Relaxed structures: I-42d CuGaS2(101) on P21/c NdCuS2(001)

3 cells of CuGaS2(101) on 2 of NdCuS2(001), with [11-1] along [100]; the film is strained by +1.0% and −1.2% in the plane and +0.3% along its normal. The learned potential PET-MAD placed the film on the substrate, for up to three pairs of terminations. DFT then relaxed up to 6 Å on each side of the interface, with the rest of the substrate held and the rest of the film rigid, and the same atoms of each slab alone.

The interface (58 Cu, 30 Ga, 28 Nd and 116 S atoms), relaxed in r2SCAN+rVV10:
232
Lattice="6.4957 0 0 0 14.3439 0 0 0 61.44" pbc="T T F"
S 2.603 5.082 6.806
S 2.603 12.254 6.806
Nd 1.931 0.262 8.148
Nd 1.931 7.434 8.148
Cu 0.973 4.679 8.361
S 5.816 6.425 8.427
Cu 0.973 11.851 8.361
S 5.816 13.597 8.427
S 0.255 2.599 8.59
S 0.255 9.771 8.59
Nd 4.302 4.093 8.794
Nd 4.302 11.265 8.794
Cu 5.624 1.136 9.932
Cu 5.624 8.308 9.932
S 3.401 1.67 10.091
S 3.401 8.842 10.091
S 2.242 5.561 10.254
S 2.242 12.733 10.254
Cu 6.484 6.016 10.644
Cu 6.484 13.188 10.644
Nd 1.384 3.182 11.579
Nd 1.384 10.354 11.579
S 5.274 4.408 11.807
S 5.274 11.58 11.807
S 6.37 0.827 12.154
S 6.37 7.999 12.154
Nd 3.775 6.823 12.304
Nd 3.775 13.995 12.304
Cu 5.134 2.463 13.283
Cu 5.134 9.635 13.283
S 2.91 1.969 13.672
S 1.79 5.203 13.687
S 2.91 9.141 13.672
S 1.79 12.375 13.687
Cu 6.061 4.709 14.075
Cu 6.061 11.881 14.075
Nd 0.92 0.37 15.016
Nd 0.92 7.542 15.016
S 4.816 6.346 15.192
S 4.816 13.518 15.192
S 5.91 2.76 15.547
S 5.91 9.932 15.547
Nd 3.309 3.956 15.723
Nd 3.309 11.128 15.723
Cu 4.664 1.123 16.663
Cu 4.664 8.295 16.663
S 2.44 1.617 17.052
S 1.32 5.555 17.067
S 2.44 8.789 17.052
S 1.32 12.727 17.067
Cu 5.591 6.049 17.456
Cu 5.591 13.221 17.456
Nd 0.45 3.216 18.396
Nd 0.45 10.388 18.396
S 4.346 4.412 18.572
S 4.346 11.584 18.572
S 5.44 0.826 18.927
S 5.44 7.998 18.927
Nd 2.839 6.802 19.103
Nd 2.839 13.974 19.103
Cu 4.194 2.463 20.044
Cu 4.194 9.635 20.044
S 1.97 1.969 20.433
S 0.85 5.203 20.448
S 1.97 9.141 20.433
S 0.85 12.375 20.448
Cu 5.121 4.709 20.837
Cu 5.121 11.881 20.837
Nd 6.476 0.37 21.777
Nd 6.476 7.542 21.777
S 3.876 6.346 21.953
S 3.876 13.518 21.953
S 4.97 2.76 22.308
S 4.97 9.932 22.308
Nd 2.369 3.956 22.484
Nd 2.369 11.128 22.484
Cu 3.724 1.123 23.424
Cu 3.724 8.295 23.424
S 1.5 1.617 23.813
S 0.38 5.555 23.828
S 1.5 8.789 23.813
S 0.38 12.727 23.828
Cu 4.651 6.049 24.217
Cu 4.651 13.221 24.217
Nd 5.997 3.24 25.137
S 3.394 4.414 25.241
Nd 6.078 10.422 25.244
S 3.453 11.569 25.298
S 4.515 8.024 25.639
S 4.564 0.805 25.66
Nd 1.897 6.785 25.874
Nd 1.965 13.965 25.88
Cu 3.33 2.425 26.767
Cu 3.305 9.61 26.872
S 1.054 2.026 27.193
S 6.403 5.217 27.25
S 1.068 9.117 27.367
S 0.08 12.461 27.402
Cu 4.197 4.668 27.477
Cu 4.359 11.884 27.487
Nd 5.293 7.581 28.399
Nd 5.526 0.555 28.539
S 2.911 6.22 28.518
S 3.143 13.39 28.679
S 4.053 2.891 28.935
Cu 2.583 1.159 28.961
S 4.237 10.108 28.969
Nd 1.683 11.101 29.275
Nd 1.28 3.981 29.382
S 0.991 1.334 30.504
Cu 2.106 6.89 30.496
S 6.455 6.353 30.617
S 3.38 8.07 31.807
S 5.249 3.014 31.884
S 1.115 12.371 31.867
Ga 5.446 7.25 32.448
Ga 0.796 2.432 32.52
S 4.358 14.02 32.742
S 2.05 4.346 32.781
S 0.038 9.209 32.873
Ga 3.029 12.276 32.978
Ga 4.182 3.96 33.547
Ga 2.115 8.686 33.573
Ga 6.411 13.453 33.55
S 1.062 0.964 34.23
S 5.322 5.844 34.223
S 3.333 10.547 34.306
Cu 3.28 0.511 34.611
Cu 1.023 5.304 34.61
Cu 5.542 10.069 34.713
S 4.27 2.482 35.326
S 2.121 7.22 35.326
S 6.49 12.04 35.344
Cu 6.435 2.027 35.931
Cu 2.156 11.6 35.939
Cu 4.269 6.827 35.967
S 1.066 3.936 36.493
S 5.414 8.702 36.535
S 3.268 13.513 36.51
Ga 3.22 3.438 37.107
Ga 1.076 8.206 37.104
Ga 5.412 13.004 37.123
S 6.489 0.578 37.709
S 4.323 5.359 37.709
S 2.158 10.141 37.709
Ga 2.156 0.095 38.298
Ga 6.487 4.876 38.298
Ga 4.321 9.657 38.298
S 3.252 2.012 38.898
S 1.086 6.793 38.898
S 5.417 11.574 38.898
Cu 5.413 1.537 39.482
Cu 3.248 6.319 39.482
Cu 1.083 11.1 39.482
S 0.018 3.446 40.083
S 4.348 8.228 40.083
S 2.183 13.009 40.083
Cu 2.178 2.979 40.668
Cu 0.013 7.761 40.668
Cu 4.343 12.542 40.668
S 5.443 0.111 41.263
S 3.278 4.892 41.263
S 1.113 9.673 41.263
Ga 5.441 4.42 41.858
Ga 3.275 9.201 41.858
Ga 1.11 13.983 41.858
S 2.207 1.556 42.454
S 0.042 6.338 42.454
S 4.373 11.119 42.454
Ga 4.371 1.073 43.042
Ga 2.205 5.854 43.042
Ga 0.04 10.635 43.042
S 5.466 2.99 43.642
S 3.301 7.771 43.642
S 1.136 12.552 43.642
Cu 1.132 2.515 44.226
Cu 5.463 7.297 44.226
Cu 3.297 12.078 44.226
S 2.232 4.425 44.827
S 0.067 9.206 44.827
S 4.398 13.987 44.827
Cu 4.393 3.958 45.412
Cu 2.227 8.739 45.412
Cu 0.062 13.52 45.412
S 1.162 1.089 46.008
S 5.492 5.87 46.008
S 3.327 10.652 46.008
Ga 3.325 0.617 46.602
Ga 1.159 5.398 46.602
Ga 5.49 10.18 46.602
S 4.422 2.534 47.198
S 2.257 7.316 47.198
S 0.091 12.097 47.198
Ga 0.09 2.051 47.787
Ga 4.42 6.832 47.787
Ga 2.255 11.613 47.787
S 1.185 3.968 48.387
S 5.515 8.749 48.387
S 3.35 13.53 48.387
Cu 3.347 3.493 48.97
Cu 1.182 8.275 48.97
Cu 5.512 13.056 48.97
S 0.117 0.621 49.571
S 4.447 5.403 49.571
S 2.282 10.184 49.571
Cu 2.27 0.151 50.16
Cu 0.105 4.933 50.16
Cu 4.435 9.714 50.16
S 3.365 2.066 50.749
S 1.2 6.848 50.749
S 5.531 11.629 50.749
Ga 5.52 1.591 51.336
Ga 3.355 6.372 51.336
Ga 1.19 11.153 51.336
S 0.163 3.483 51.922
S 4.493 8.264 51.922
S 2.328 13.046 51.922
Ga 2.313 2.935 52.631
Ga 0.148 7.716 52.631
Ga 4.478 12.497 52.631
S 5.671 0.106 53.088
S 3.505 4.887 53.088
S 1.34 9.668 53.088
Cu 1.473 0.119 53.392
Cu 5.803 4.901 53.392
Cu 3.638 9.682 53.392
Cu 3.973 0.971 54.042
Cu 1.808 5.753 54.042
Cu 6.138 10.534 54.042
S 2.132 1.856 54.595
S 6.462 6.638 54.595
S 4.297 11.419 54.595

The strained slab of I-42d CuGaS2(101) alone (30 Cu, 30 Ga and 60 S atoms), relaxed in r2SCAN+rVV10:
120
Lattice="6.4957 0 0 0 14.3439 0 0 0 35.84" pbc="T T F"
S 5.428 2.991 6.522
S 3.263 7.772 6.523
S 1.098 12.554 6.524
S 2.191 4.49 7.53
S 0.026 9.271 7.531
S 4.356 14.054 7.53
Ga 0.785 2.786 7.649
Ga 5.116 7.567 7.65
Ga 2.952 12.349 7.65
Ga 4.275 3.906 8.205
Ga 2.11 8.687 8.205
Ga 6.44 13.469 8.205
S 1.129 1.005 8.942
S 5.46 5.786 8.942
S 3.295 10.568 8.942
Cu 3.33 0.54 9.393
Cu 1.165 5.321 9.393
Cu 5.495 10.102 9.393
S 4.334 2.509 10.044
S 2.169 7.29 10.044
S 0.004 12.071 10.044
Cu 0 2.043 10.628
Cu 4.331 6.824 10.628
Cu 2.166 11.606 10.628
S 1.117 3.951 11.242
S 5.448 8.732 11.242
S 3.283 13.513 11.242
Ga 3.279 3.467 11.827
Ga 1.114 8.248 11.827
Ga 5.444 13.03 11.827
S 0.028 0.613 12.426
S 4.358 5.394 12.426
S 2.193 10.176 12.426
Ga 2.191 0.129 13.015
Ga 0.026 4.911 13.015
Ga 4.356 9.692 13.015
S 3.286 2.046 13.615
S 1.121 6.828 13.615
S 5.452 11.609 13.615
Cu 5.448 1.572 14.199
Cu 3.283 6.353 14.199
Cu 1.118 11.135 14.199
S 0.053 3.481 14.8
S 4.383 8.263 14.8
S 2.218 13.044 14.8
Cu 2.213 3.014 15.385
Cu 0.048 7.796 15.385
Cu 4.378 12.577 15.385
S 5.478 0.146 15.98
S 3.313 4.927 15.98
S 1.147 9.708 15.98
Ga 5.476 4.455 16.575
Ga 3.31 9.236 16.575
Ga 1.145 14.018 16.575
S 2.242 1.591 17.171
S 0.077 6.372 17.171
S 4.407 11.154 17.171
Ga 4.406 1.107 17.759
Ga 2.24 5.889 17.759
Ga 0.075 10.67 17.759
S 5.501 3.024 18.359
S 3.336 7.806 18.359
S 1.17 12.587 18.359
Cu 1.167 2.55 18.943
Cu 5.497 7.331 18.943
Cu 3.332 12.113 18.943
S 2.267 4.459 19.544
S 0.102 9.241 19.544
S 4.432 14.022 19.544
Cu 4.427 3.992 20.129
Cu 2.262 8.774 20.129
Cu 0.097 13.555 20.129
S 1.197 1.124 20.724
S 5.527 5.905 20.724
S 3.362 10.686 20.724
Ga 3.36 0.652 21.319
Ga 1.194 5.433 21.319
Ga 5.525 10.214 21.319
S 4.457 2.569 21.915
S 2.292 7.35 21.915
S 0.126 12.132 21.915
Ga 0.124 2.085 22.504
Ga 4.455 6.867 22.504
Ga 2.29 11.648 22.504
S 1.22 4.003 23.104
S 5.55 8.784 23.104
S 3.385 13.565 23.104
Cu 3.381 3.528 23.687
Cu 1.216 8.309 23.687
Cu 5.547 13.091 23.687
S 0.151 0.656 24.288
S 4.482 5.437 24.288
S 2.317 10.219 24.288
Cu 2.305 0.186 24.876
Cu 0.14 4.967 24.876
Cu 4.47 9.749 24.876
S 3.4 2.101 25.466
S 1.235 6.883 25.466
S 5.566 11.664 25.466
Ga 5.555 1.626 26.053
Ga 3.39 6.407 26.053
Ga 1.225 11.188 26.053
S 0.198 3.518 26.639
S 4.528 8.299 26.639
S 2.363 13.081 26.639
Ga 2.348 2.97 27.348
Ga 0.182 7.751 27.348
Ga 4.513 12.532 27.348
S 5.705 0.141 27.805
S 3.54 4.922 27.805
S 1.375 9.703 27.805
Cu 1.508 0.154 28.108
Cu 5.838 4.936 28.108
Cu 3.673 9.717 28.108
Cu 4.008 1.006 28.759
Cu 1.843 5.788 28.759
Cu 6.173 10.569 28.759
S 2.167 1.891 29.312
S 0.002 6.672 29.312
S 4.332 11.454 29.312

The interface (58 Cu, 30 Ga, 28 Nd and 116 S atoms), relaxed in r2SCAN+rVV10:
232
Lattice="6.4957 0 0 0 14.3439 0 0 0 61.44" pbc="T T F"
S 2.603 5.082 6.766
S 2.603 12.254 6.766
Nd 1.931 0.262 8.108
Nd 1.931 7.434 8.108
Cu 0.973 4.679 8.321
Cu 0.973 11.851 8.321
S 5.816 6.425 8.387
S 5.816 13.597 8.387
S 0.255 2.599 8.549
S 0.255 9.771 8.549
Nd 4.302 4.093 8.754
Nd 4.302 11.265 8.754
Cu 5.624 1.136 9.891
Cu 5.624 8.308 9.891
S 3.401 1.67 10.051
S 3.401 8.842 10.051
S 2.242 5.561 10.213
S 2.242 12.733 10.213
Cu 6.484 6.016 10.604
Cu 6.484 13.188 10.604
Nd 1.384 3.182 11.538
Nd 1.384 10.354 11.538
S 5.274 4.408 11.767
S 5.274 11.58 11.767
S 6.37 0.827 12.114
S 6.37 7.999 12.114
Nd 3.775 6.823 12.264
Nd 3.775 13.995 12.264
Cu 5.134 2.463 13.242
Cu 5.134 9.635 13.242
S 2.91 1.969 13.632
S 1.79 5.203 13.646
S 2.91 9.141 13.632
S 1.79 12.375 13.646
Cu 6.061 4.709 14.035
Cu 6.061 11.881 14.035
Nd 0.92 0.37 14.976
Nd 0.92 7.542 14.976
S 4.816 6.346 15.152
S 4.816 13.518 15.152
S 5.91 2.76 15.507
S 5.91 9.932 15.507
Nd 3.309 3.956 15.683
Nd 3.309 11.128 15.683
Cu 4.664 1.123 16.623
Cu 4.664 8.295 16.623
S 2.44 1.617 17.012
S 1.32 5.555 17.027
S 2.44 8.789 17.012
S 1.32 12.727 17.027
Cu 5.591 6.049 17.416
Cu 5.591 13.221 17.416
Nd 0.45 3.216 18.356
Nd 0.45 10.388 18.356
S 4.346 4.412 18.532
S 4.346 11.584 18.532
S 5.44 0.826 18.887
S 5.44 7.998 18.887
Nd 2.839 6.802 19.063
Nd 2.839 13.974 19.063
Cu 4.194 2.463 20.004
Cu 4.194 9.635 20.004
S 1.97 1.969 20.392
S 0.85 5.203 20.407
S 1.97 9.141 20.392
S 0.85 12.375 20.407
Cu 5.121 4.709 20.796
Cu 5.121 11.881 20.796
Nd 6.476 0.37 21.737
Nd 6.476 7.542 21.737
S 3.876 6.346 21.913
S 3.876 13.518 21.913
S 4.97 2.76 22.268
S 4.97 9.932 22.268
Nd 2.369 3.956 22.444
Nd 2.369 11.128 22.444
Cu 3.724 1.123 23.384
Cu 3.724 8.295 23.384
S 1.5 1.617 23.773
S 0.38 5.555 23.788
S 1.5 8.789 23.773
S 0.38 12.727 23.788
Cu 4.651 6.049 24.177
Cu 4.651 13.221 24.177
Nd 6.016 3.199 25.147
Nd 5.989 10.444 25.095
S 3.398 11.605 25.236
S 3.427 4.394 25.264
S 4.513 0.812 25.644
S 4.52 8 25.562
Nd 1.93 6.763 25.834
Nd 1.9 13.96 25.921
Cu 3.297 9.638 26.678
Cu 3.312 2.356 26.873
S 1.039 9.2 27.055
S 0.993 1.951 27.295
S 6.468 5.214 27.281
Cu 4.225 11.904 27.446
S 6.429 12.491 27.448
Cu 4.234 4.645 27.462
Nd 5.395 7.636 28.286
S 3.081 6.156 28.739
S 3.061 13.338 28.762
S 3.984 9.963 28.86
Nd 5.538 0.448 28.977
Cu 2.485 1.102 28.988
S 4.127 2.866 29.039
Cu 2.367 8.21 28.964
Nd 1.432 3.95 29.342
Nd 1.48 10.972 29.267
S 0.511 8.559 30.24
S 1.114 1.609 30.744
Cu 3.29 1.95 31.48
Cu 0.069 7.11 31.807
S 4.685 0.215 31.893
S 0.352 4.984 31.867
S 2.831 9.688 32.023
Cu 2.194 11.637 32.447
Cu 0.211 0.862 32.678
Cu 2.236 5.461 32.998
S 3.609 3.643 33.099
Cu 4.565 10.321 33.209
S 5.926 8.539 33.412
S 1.519 13.425 33.358
Ga 5.8 4.153 33.714
Ga 3.765 13.893 33.811
Ga 1.634 9.041 33.861
S 0.403 2.271 34.442
S 2.651 7.065 34.477
S 4.852 11.991 34.56
Ga 2.572 2.789 34.995
Ga 4.824 7.493 35.109
Ga 0.529 12.366 35.141
S 5.871 5.542 35.585
S 3.698 0.905 35.65
S 1.591 10.428 35.702
Cu 5.849 1.357 36.241
Cu 1.516 6.098 36.224
Cu 3.756 10.898 36.24
S 2.643 4.197 36.816
S 4.822 8.973 36.854
S 0.486 13.82 36.882
Cu 4.807 4.677 37.425
Cu 0.477 9.458 37.425
Cu 2.642 14.239 37.425
S 5.907 2.764 38.021
S 1.577 7.546 38.021
S 3.742 12.327 38.021
Ga 1.575 3.236 38.615
Ga 3.74 8.017 38.615
Ga 5.905 12.799 38.615
S 2.672 1.319 39.211
S 4.837 6.1 39.211
S 0.506 10.881 39.211
Ga 4.835 1.803 39.8
Ga 0.505 6.584 39.8
Ga 2.67 11.365 39.8
S 1.6 4.667 40.4
S 3.765 9.448 40.4
S 5.93 14.229 40.4
Cu 1.596 0.36 40.984
Cu 3.762 5.141 40.984
Cu 5.927 9.922 40.984
S 4.862 3.232 41.585
S 0.531 8.013 41.585
S 2.697 12.794 41.585
Cu 0.526 3.699 42.17
Cu 2.692 8.48 42.17
Cu 4.857 13.261 42.17
S 1.626 1.786 42.765
S 3.791 6.567 42.765
S 5.957 11.349 42.765
Ga 3.789 2.258 43.36
Ga 5.954 7.039 43.36
Ga 1.624 11.821 43.36
S 4.886 0.341 43.956
S 0.556 5.122 43.956
S 2.721 9.903 43.956
Ga 0.554 0.824 44.544
Ga 2.719 5.606 44.544
Ga 4.884 10.387 44.544
S 3.814 3.689 45.145
S 5.98 8.47 45.145
S 1.649 13.251 45.145
Cu 5.976 4.163 45.728
Cu 1.646 8.944 45.728
Cu 3.811 13.726 45.728
S 0.581 2.254 46.329
S 2.746 7.035 46.329
S 4.911 11.816 46.329
Cu 2.741 2.721 46.914
Cu 4.906 7.502 46.914
Cu 0.576 12.283 46.914
S 3.841 0.808 47.51
S 6.006 5.589 47.51
S 1.675 10.371 47.51
Ga 6.004 1.28 48.104
Ga 1.673 6.061 48.104
Ga 3.838 10.843 48.104
S 2.77 4.144 48.7
S 4.936 8.925 48.7
S 0.605 13.707 48.7
Ga 4.934 4.628 49.289
Ga 0.603 9.409 49.289
Ga 2.768 14.19 49.289
S 6.023 2.714 49.881
S 1.693 7.495 49.881
S 3.858 12.276 49.881
Cu 1.692 3.144 50.482
Cu 3.857 7.925 50.482
Cu 6.022 12.707 50.482
S 2.809 1.254 51.079
S 4.974 6.035 51.079
S 0.644 10.816 51.079
Cu 4.954 1.855 51.711
Cu 0.623 6.636 51.711
Cu 2.788 11.417 51.711
S 1.748 4.685 52.171
S 3.913 9.466 52.171
S 6.078 14.247 52.171
Ga 1.775 0.275 52.912
Ga 3.94 5.056 52.912
Ga 6.105 9.837 52.912
Ga 0.629 3.255 53.468
Ga 2.794 8.036 53.468
Ga 4.96 12.817 53.468
S 4.917 3.132 53.604
S 0.587 7.913 53.604
S 2.752 12.695 53.604
S 1.72 1.746 54.596
S 3.885 6.528 54.596
S 6.05 11.309 54.596

The strained slab of I-42d CuGaS2(101) alone (30 Cu, 30 Ga and 60 S atoms), relaxed in r2SCAN+rVV10:
120
Lattice="6.4957 0 0 0 14.3439 0 0 0 35.84" pbc="T T F"
S 4.731 0.054 6.535
S 0.4 4.836 6.534
S 2.565 9.617 6.535
Cu 4.168 2.026 7.038
Cu 6.335 6.807 7.038
Cu 2.004 11.588 7.038
Cu 6.462 0.765 7.73
Cu 2.131 5.547 7.73
Cu 4.296 10.328 7.73
S 3.68 3.85 8.026
S 5.846 8.631 8.026
S 1.515 13.412 8.026
Ga 5.926 4.291 8.493
Ga 1.596 9.072 8.494
Ga 3.761 13.854 8.493
S 0.458 2.337 9.2
S 2.624 7.118 9.2
S 4.789 11.899 9.2
Ga 2.639 2.772 9.787
Ga 4.804 7.553 9.787
Ga 0.474 12.335 9.787
S 3.722 0.856 10.373
S 5.888 5.638 10.373
S 1.557 10.419 10.374
Cu 5.876 1.343 10.946
Cu 1.545 6.125 10.946
Cu 3.711 10.906 10.946
S 2.645 4.216 11.559
S 4.81 8.998 11.559
S 0.479 13.779 11.559
Cu 4.804 4.681 12.136
Cu 0.473 9.462 12.136
Cu 2.638 14.244 12.136
S 5.904 2.768 12.732
S 1.573 7.55 12.732
S 3.738 12.331 12.732
Ga 1.571 3.24 13.327
Ga 3.736 8.022 13.327
Ga 5.901 12.803 13.327
S 2.668 1.323 13.922
S 4.833 6.104 13.922
S 0.503 10.886 13.922
Ga 4.831 1.807 14.511
Ga 0.501 6.588 14.511
Ga 2.666 11.369 14.511
S 1.596 4.671 15.111
S 3.761 9.452 15.111
S 5.927 14.234 15.111
Cu 1.593 0.364 15.695
Cu 3.758 5.145 15.695
Cu 5.923 9.927 15.695
S 4.858 3.236 16.296
S 0.528 8.017 16.296
S 2.693 12.799 16.296
Cu 0.522 3.703 16.881
Cu 2.688 8.484 16.881
Cu 4.853 13.266 16.881
S 1.622 1.79 17.476
S 3.788 6.572 17.476
S 5.953 11.353 17.476
Ga 3.785 2.262 18.071
Ga 5.95 7.044 18.071
Ga 1.62 11.825 18.071
S 4.882 0.345 18.667
S 0.552 5.126 18.667
S 2.717 9.908 18.667
Ga 0.55 0.829 19.256
Ga 2.715 5.61 19.256
Ga 4.88 10.391 19.256
S 3.811 3.693 19.856
S 5.976 8.474 19.856
S 1.645 13.256 19.856
Cu 5.972 4.167 20.439
Cu 1.642 8.949 20.439
Cu 3.807 13.73 20.439
S 0.577 2.258 21.04
S 2.742 7.039 21.04
S 4.907 11.821 21.04
Cu 2.737 2.725 21.625
Cu 4.902 7.506 21.625
Cu 0.572 12.288 21.625
S 3.837 0.812 22.221
S 6.002 5.594 22.221
S 1.672 10.375 22.221
Ga 6 1.284 22.815
Ga 1.669 6.066 22.815
Ga 3.834 10.847 22.815
S 2.767 4.148 23.411
S 4.932 8.93 23.411
S 0.601 13.711 23.411
Ga 4.93 4.632 24
Ga 0.599 9.413 24
Ga 2.765 14.195 24
S 6.019 2.718 24.592
S 1.689 7.499 24.592
S 3.854 12.28 24.592
Cu 1.688 3.148 25.193
Cu 3.854 7.929 25.193
Cu 6.019 12.711 25.193
S 2.805 1.258 25.79
S 4.97 6.039 25.79
S 0.64 10.821 25.79
Cu 4.95 1.859 26.423
Cu 0.619 6.64 26.423
Cu 2.784 11.422 26.423
S 1.744 4.689 26.882
S 3.909 9.47 26.882
S 6.074 14.252 26.882
Ga 1.771 0.279 27.623
Ga 3.936 5.06 27.623
Ga 6.101 9.841 27.623
Ga 0.625 3.259 28.179
Ga 2.791 8.04 28.179
Ga 4.956 12.822 28.179
S 4.914 3.136 28.315
S 0.583 7.918 28.315
S 2.748 12.699 28.315
S 1.716 1.751 29.307
S 3.881 6.532 29.307
S 6.046 11.313 29.307
